Relaxed structures from a DFT study of Cr on C's site in SiC (P63mc); 4H polytype, quasi-cubic (k) C site, Cr relaxed off the site, like an interstitial beside a vacancy

They can include metastable forms, forms that only their symmetry keeps from distorting, and reference structures, such as a clean host or a free molecule. Many lattices were held, and may come from another functional.

A supercell with the defect (35 C, 1 Cr and 36 Si atoms, charge +1, net moment 3 μB), relaxed in r2SCAN:
72
Lattice="9.228 0 0 4.614 7.9917 0 0 0 10.0714" pbc="T T T"
Si 4.602 2.655 0.004
Si 7.682 2.654 0.002
Si 6.14 5.322 0.002
Cr 1.089 0.628 1.439
C 6.205 0.022 1.866
C 4.602 2.655 1.889
C 7.644 2.704 1.892
C 10.773 2.689 1.895
C 6.166 5.265 1.892
C 9.242 5.334 1.882
C 3.123 5.361 1.867
C 7.717 7.981 1.897
Si 12.44 7.18 2.447
Si 6.143 1.788 2.523
Si 4.622 4.423 2.523
Si 7.701 4.444 2.527
Si 10.789 4.477 2.518
Si 9.274 7.102 2.518
Si 3.105 1.791 2.573
Si 9.119 1.958 2.678
Si 6.257 6.916 2.677
C 3.074 1.773 4.44
C 6.155 1.786 4.413
C 4.626 4.435 4.413
C 7.702 4.445 4.415
C 10.783 4.455 4.402
C 9.252 7.108 4.402
C 12.354 7.131 4.363
C 9.217 1.823 4.504
C 6.189 7.068 4.504
Si 0.022 0.011 5.039
Si 6.176 0.005 5.006
Si 4.619 2.665 5.049
Si 3.094 5.343 5.006
Si 9.241 5.333 5.034
Si 7.669 2.689 5.077
Si 10.778 2.69 5.063
Si 6.165 5.295 5.076
Si 7.72 7.986 5.062
C 4.611 2.661 6.931
C 7.672 2.676 6.939
C 10.763 2.665 6.941
C 6.155 5.304 6.939
C 9.226 5.325 6.918
C 12.294 5.324 6.889
C 7.692 7.986 6.94
C 10.76 7.982 6.89
C 13.835 7.986 6.921
Si 1.533 0.883 7.542
Si 4.615 0.884 7.546
Si 7.661 0.893 7.505
Si 3.075 3.552 7.546
Si 4.605 6.185 7.505
Si 10.764 6.213 7.535
Si 6.14 3.543 7.582
Si 9.218 3.553 7.552
Si 7.688 6.203 7.552
C 1.526 0.878 9.437
C 4.603 0.884 9.441
C 7.618 0.899 9.377
C 3.069 3.542 9.441
C 9.207 3.552 9.445
C 4.589 6.145 9.377
C 7.681 6.195 9.445
C 10.758 6.21 9.435
C 6.14 3.543 9.468
Si 13.701 7.908 9.847
Si 10.747 2.703 10.036
Si 7.716 7.953 10.037
Si 9.225 5.324 10.068
Si 12.292 5.31 10.054
Si 10.746 7.987 10.053

A supercell with the defect (127 C, 1 Cr and 128 Si atoms, charge +1, net moment 3 μB), relaxed in r2SCAN:
256
Lattice="12.304 0 0 6.152 10.6556 0 0 0 20.1428" pbc="T T T"
Si 4.603 2.657 0.001
Si 9.219 5.322 -0.001
Si 12.293 5.333 0.001
Si 15.371 5.327 -0.001
Si 10.766 7.979 0.001
Si 12.299 10.648 -0.001
Cr 1.076 0.62 1.448
C 6.17 0 1.888
C 9.286 0.03 1.866
C 4.61 2.662 1.892
C 7.676 2.666 1.886
C 10.707 2.732 1.894
C 13.838 2.679 1.897
C 3.085 5.343 1.889
C 6.147 5.315 1.886
C 9.225 5.326 1.887
C 12.305 5.338 1.891
C 7.72 7.906 1.894
C 4.669 8.026 1.866
C 10.776 7.986 1.891
C 13.865 8.004 1.882
C 9.239 10.645 1.897
Si 6.154 1.776 2.525
Si 9.213 1.8 2.524
Si 4.615 4.442 2.525
Si 7.689 4.44 2.523
Si 10.75 4.48 2.53
Si 13.845 4.467 2.531
Si 6.165 7.079 2.524
Si 9.255 7.069 2.531
Si 12.326 7.116 2.523
Si 15.41 7.138 2.516
Si 10.791 9.756 2.532
Si 13.887 9.776 2.517
Si 17.059 9.849 2.452
Si 3.106 1.794 2.574
Si 12.178 1.966 2.68
Si 7.792 9.563 2.681
C 3.078 1.777 4.442
C 6.158 1.782 4.416
C 9.237 1.794 4.417
C 4.622 4.443 4.416
C 7.698 4.445 4.416
C 10.773 4.457 4.424
C 13.857 4.458 4.419
C 6.172 7.103 4.417
C 9.246 7.102 4.424
C 12.325 7.116 4.414
C 15.407 7.125 4.406
C 10.789 9.772 4.419
C 13.874 9.781 4.406
C 16.975 9.801 4.374
C 12.295 1.83 4.509
C 7.732 9.733 4.51
Si 6.176 0.006 5.041
Si 9.26 0.015 5.023
Si 7.693 2.671 5.046
Si 3.093 5.346 5.041
Si 6.16 5.327 5.046
Si 12.314 5.342 5.047
Si 4.643 8.012 5.023
Si 10.783 7.993 5.048
Si 13.864 8.004 5.037
Si 0.027 0.016 5.059
Si 4.626 2.671 5.054
Si 10.747 2.697 5.093
Si 13.856 2.694 5.076
Si 9.233 5.331 5.054
Si 7.709 7.958 5.093
Si 9.262 10.653 5.076
C 0.015 0.009 6.938
C 3.093 0.004 6.948
C 6.166 0.003 6.925
C 9.247 0.005 6.914
C 1.55 2.676 6.948
C 4.622 2.668 6.934
C 7.695 2.669 6.93
C 3.086 5.338 6.925
C 6.159 5.33 6.93
C 9.232 5.33 6.936
C 12.312 5.334 6.93
C 4.628 8.006 6.914
C 10.776 7.995 6.93
C 13.854 7.999 6.921
C 10.761 2.678 6.958
C 7.7 7.98 6.958
Si 1.551 0.895 7.572
Si 4.629 0.892 7.569
Si 7.702 0.89 7.554
Si 10.774 0.893 7.566
Si 3.087 3.562 7.569
Si 6.157 3.554 7.564
Si 9.224 3.558 7.577
Si 12.309 3.561 7.572
Si 4.622 6.225 7.554
Si 7.694 6.209 7.577
Si 10.771 6.218 7.564
Si 13.85 6.223 7.558
Si 6.161 8.884 7.566
Si 9.239 8.879 7.572
Si 12.314 8.883 7.558
Si 15.391 8.886 7.552
C 7.694 0.887 9.447
C 4.616 6.218 9.447
C 13.844 6.217 9.448
C 12.306 8.88 9.448
C 15.383 8.881 9.444
C 1.542 0.889 9.458
C 4.619 0.889 9.456
C 10.768 0.888 9.454
C 3.08 3.554 9.456
C 6.152 3.551 9.453
C 9.225 3.553 9.461
C 12.305 3.554 9.458
C 7.69 6.211 9.462
C 10.766 6.215 9.454
C 6.154 8.88 9.454
C 9.231 8.879 9.458
Si 0.003 0.001 10.076
Si 3.08 0.001 10.078
Si 6.156 0 10.073
Si 9.23 0 10.072
Si 1.541 2.667 10.078
Si 4.616 2.665 10.078
Si 7.689 2.663 10.077
Si 10.766 2.665 10.077
Si 3.079 5.331 10.073
Si 6.151 5.327 10.077
Si 9.229 5.328 10.081
Si 12.306 5.33 10.076
Si 4.615 7.993 10.072
Si 7.691 7.991 10.077
Si 10.77 7.992 10.076
Si 13.845 7.993 10.069
C 3.075 -0.001 11.962
C 1.537 2.663 11.962
C 4.612 2.662 11.964
C 7.686 2.662 11.961
C 10.764 2.663 11.961
C 3.074 5.326 11.959
C 6.148 5.325 11.961
C 9.226 5.326 11.963
C 12.303 5.328 11.96
C 7.688 7.99 11.961
C 10.766 7.991 11.96
C 13.84 7.99 11.955
C 16.915 7.989 11.957
C 6.15 10.654 11.96
C 12.302 10.654 11.959
C 15.377 10.654 11.957
Si 3.074 1.775 12.591
Si 6.15 1.774 12.59
Si 9.225 1.775 12.585
Si 12.302 1.776 12.586
Si 4.611 4.439 12.59
Si 7.688 4.438 12.589
Si 10.765 4.441 12.587
Si 13.84 4.439 12.589
Si 6.149 7.101 12.585
Si 9.228 7.102 12.587
Si 12.303 7.103 12.587
Si 15.376 7.102 12.584
Si 7.689 9.766 12.586
Si 10.765 9.767 12.589
Si 13.838 9.765 12.584
Si 16.915 9.766 12.582
C 3.07 1.773 14.486
C 6.147 1.773 14.484
C 9.221 1.774 14.477
C 12.298 1.774 14.479
C 4.609 4.437 14.484
C 7.686 4.438 14.483
C 10.762 4.441 14.478
C 13.836 4.436 14.483
C 6.147 7.1 14.477
C 9.227 7.1 14.478
C 12.299 7.101 14.481
C 15.37 7.098 14.475
C 7.685 9.764 14.479
C 10.76 9.765 14.483
C 13.832 9.762 14.475
C 16.909 9.763 14.473
Si 4.608 2.661 15.103
Si 7.683 2.661 15.102
Si 10.758 2.666 15.089
Si 13.834 2.66 15.101
Si 6.146 5.324 15.102
Si 9.223 5.325 15.101
Si 12.298 5.326 15.101
Si 15.372 5.323 15.101
Si 7.688 7.984 15.089
Si 10.761 7.987 15.101
Si 13.834 7.987 15.099
Si 16.905 7.983 15.086
Si 15.366 10.649 15.086
Si 9.22 10.651 15.101
Si 12.296 10.651 15.101
Si 18.446 10.65 15.087
C 4.603 2.658 16.994
C 7.679 2.659 16.992
C 10.752 2.669 16.974
C 13.828 2.656 16.996
C 6.142 5.321 16.992
C 9.22 5.323 16.992
C 12.294 5.324 16.992
C 15.367 5.319 16.991
C 7.687 7.977 16.974
C 10.758 7.985 16.992
C 13.83 7.985 16.99
C 16.896 7.975 16.968
C 9.214 10.647 16.997
C 12.29 10.649 16.991
C 15.355 10.645 16.968
C 18.435 10.643 16.979
Si 1.519 0.877 17.602
Si 4.603 0.882 17.617
Si 7.673 0.882 17.614
Si 10.725 0.892 17.564
Si 3.066 3.545 17.617
Si 6.141 3.545 17.621
Si 9.214 3.548 17.619
Si 12.286 3.55 17.611
Si 4.601 6.203 17.614
Si 7.68 6.205 17.619
Si 10.756 6.209 17.621
Si 13.831 6.21 17.62
Si 6.136 8.842 17.564
Si 9.217 8.865 17.611
Si 12.293 8.873 17.62
Si 15.367 8.872 17.607
C 10.691 0.903 19.441
C 6.128 8.806 19.441
C 1.523 0.879 19.507
C 4.606 0.882 19.518
C 7.667 0.884 19.511
C 3.067 3.547 19.518
C 6.137 3.543 19.518
C 9.216 3.547 19.517
C 12.28 3.555 19.512
C 4.6 6.197 19.511
C 7.68 6.207 19.517
C 10.755 6.209 19.518
C 13.832 6.21 19.518
C 9.219 8.857 19.512
C 12.295 8.873 19.518
C 15.373 8.875 19.507
Si 18.311 10.572 19.913
Si 9.201 0.001 20.12
Si 7.678 2.66 20.139
Si 10.752 2.661 20.14
Si 13.82 2.706 20.108
Si 6.143 5.319 20.139
Si 4.601 7.967 20.12
Si 7.681 7.98 20.14
Si 13.839 7.989 20.136
Si 9.253 10.615 20.108

A supercell with the defect (35 C, 1 Cr and 36 Si atoms, charge +1, net moment 3 μB), relaxed in HSE06 with r2SCAN's correction to the forces for the k-mesh:
72
Lattice="9.2062 0 0 4.6031 7.9728 0 0 0 10.0483" pbc="T T T"
Si 4.586 2.647 0.008
Si 7.658 2.645 0.006
Si 6.121 5.308 0.006
Si 9.198 5.31 0
Cr 1.09 0.629 1.435
C 6.193 0.022 1.866
C 4.588 2.648 1.889
C 7.625 2.698 1.892
C 10.742 2.68 1.897
C 6.15 5.252 1.891
C 9.22 5.321 1.882
C 3.116 5.351 1.867
C 7.693 7.96 1.898
Si 12.422 7.172 2.439
Si 6.13 1.787 2.521
Si 4.612 4.415 2.521
Si 7.685 4.437 2.525
Si 10.766 4.469 2.516
Si 9.254 7.089 2.516
Si 3.099 1.789 2.572
Si 9.095 1.953 2.681
Si 6.24 6.899 2.68
C 3.072 1.775 4.435
C 6.146 1.789 4.406
C 4.621 4.431 4.406
C 7.69 4.442 4.408
C 10.764 4.451 4.395
C 9.235 7.098 4.395
C 12.334 7.123 4.352
C 9.201 1.826 4.502
C 6.18 7.058 4.502
Si 0.025 0.015 5.033
Si 6.165 0.008 4.995
Si 4.61 2.662 5.042
Si 3.089 5.337 4.995
Si 9.222 5.325 5.025
Si 7.652 2.688 5.07
Si 10.754 2.689 5.056
Si 6.153 5.285 5.07
Si 7.705 7.97 5.056
C 4.6 2.655 6.919
C 7.653 2.671 6.928
C 10.737 2.659 6.931
C 6.14 5.29 6.928
C 9.204 5.313 6.906
C 12.264 5.312 6.875
C 7.673 7.968 6.93
C 10.733 7.963 6.876
C 13.801 7.967 6.911
Si 1.525 0.878 7.531
Si 4.601 0.88 7.533
Si 7.639 0.889 7.491
Si 3.064 3.543 7.532
Si 9.192 3.543 7.539
Si 4.591 6.168 7.491
Si 7.667 6.187 7.539
Si 10.736 6.197 7.521
Si 6.121 3.532 7.57
C 1.509 0.868 9.421
C 4.583 0.878 9.423
C 7.589 0.893 9.357
C 3.053 3.528 9.423
C 9.177 3.539 9.427
C 4.57 6.123 9.357
C 7.655 6.175 9.427
C 10.725 6.19 9.417
C 6.117 3.529 9.452
Si 13.656 7.884 9.826
Si 10.717 2.695 10.016
Si 12.257 5.295 10.035
Si 7.693 7.932 10.017
Si 10.715 7.967 10.034

A supercell with the defect (35 C, 1 Cr and 36 Si atoms, charge +1, net moment 3 μB), relaxed in PBEsol with r2SCAN's correction to the forces for the k-mesh:
72
Lattice="9.2371 0 0 4.6185 7.9995 0 0 0 10.0796" pbc="T T T"
Si 4.601 2.655 0.007
Si 7.684 2.652 0.008
Si 6.139 5.326 0.007
Si 9.228 5.327 0
Cr 1.152 0.666 1.423
C 6.211 0.02 1.873
C 4.603 2.657 1.893
C 7.65 2.703 1.897
C 10.78 2.692 1.902
C 6.167 5.271 1.896
C 9.249 5.338 1.887
C 3.124 5.368 1.875
C 7.724 7.987 1.904
Si 6.149 1.791 2.529
Si 4.626 4.429 2.529
Si 7.71 4.452 2.534
Si 10.798 4.482 2.525
Si 9.282 7.11 2.525
Si 12.453 7.19 2.452
Si 3.111 1.795 2.584
Si 9.134 1.953 2.677
Si 6.26 6.934 2.675
C 6.165 1.794 4.42
C 4.635 4.445 4.42
C 7.714 4.456 4.422
C 10.798 4.466 4.41
C 9.265 7.121 4.409
C 12.372 7.146 4.366
C 3.082 1.781 4.451
C 9.231 1.828 4.51
C 6.196 7.084 4.509
Si 0.024 0.015 5.048
Si 6.184 0.009 5.012
Si 9.251 5.343 5.041
Si 3.099 5.353 5.012
Si 4.625 2.671 5.059
Si 7.677 2.695 5.083
Si 10.789 2.696 5.07
Si 6.171 5.304 5.083
Si 7.729 7.997 5.069
C 4.614 2.663 6.941
C 9.234 5.33 6.927
C 12.305 5.33 6.898
C 10.769 7.989 6.9
C 13.846 7.993 6.931
C 7.677 2.677 6.95
C 10.771 2.667 6.952
C 6.159 5.309 6.95
C 7.696 7.993 6.95
Si 7.666 0.889 7.518
Si 4.605 6.192 7.518
Si 10.77 6.217 7.546
Si 1.528 0.879 7.554
Si 4.616 0.882 7.556
Si 6.141 3.544 7.594
Si 3.074 3.554 7.555
Si 9.222 3.555 7.562
Si 7.691 6.206 7.562
C 1.515 0.872 9.449
C 7.618 0.893 9.394
C 4.584 6.148 9.394
C 10.759 6.21 9.447
C 4.598 0.88 9.452
C 3.064 3.539 9.452
C 6.137 3.541 9.482
C 9.205 3.551 9.455
C 7.68 6.193 9.455
Si 13.713 7.916 9.879
Si 10.75 2.707 10.046
Si 7.72 7.955 10.047
Si 12.296 5.313 10.067
Si 10.75 7.992 10.067
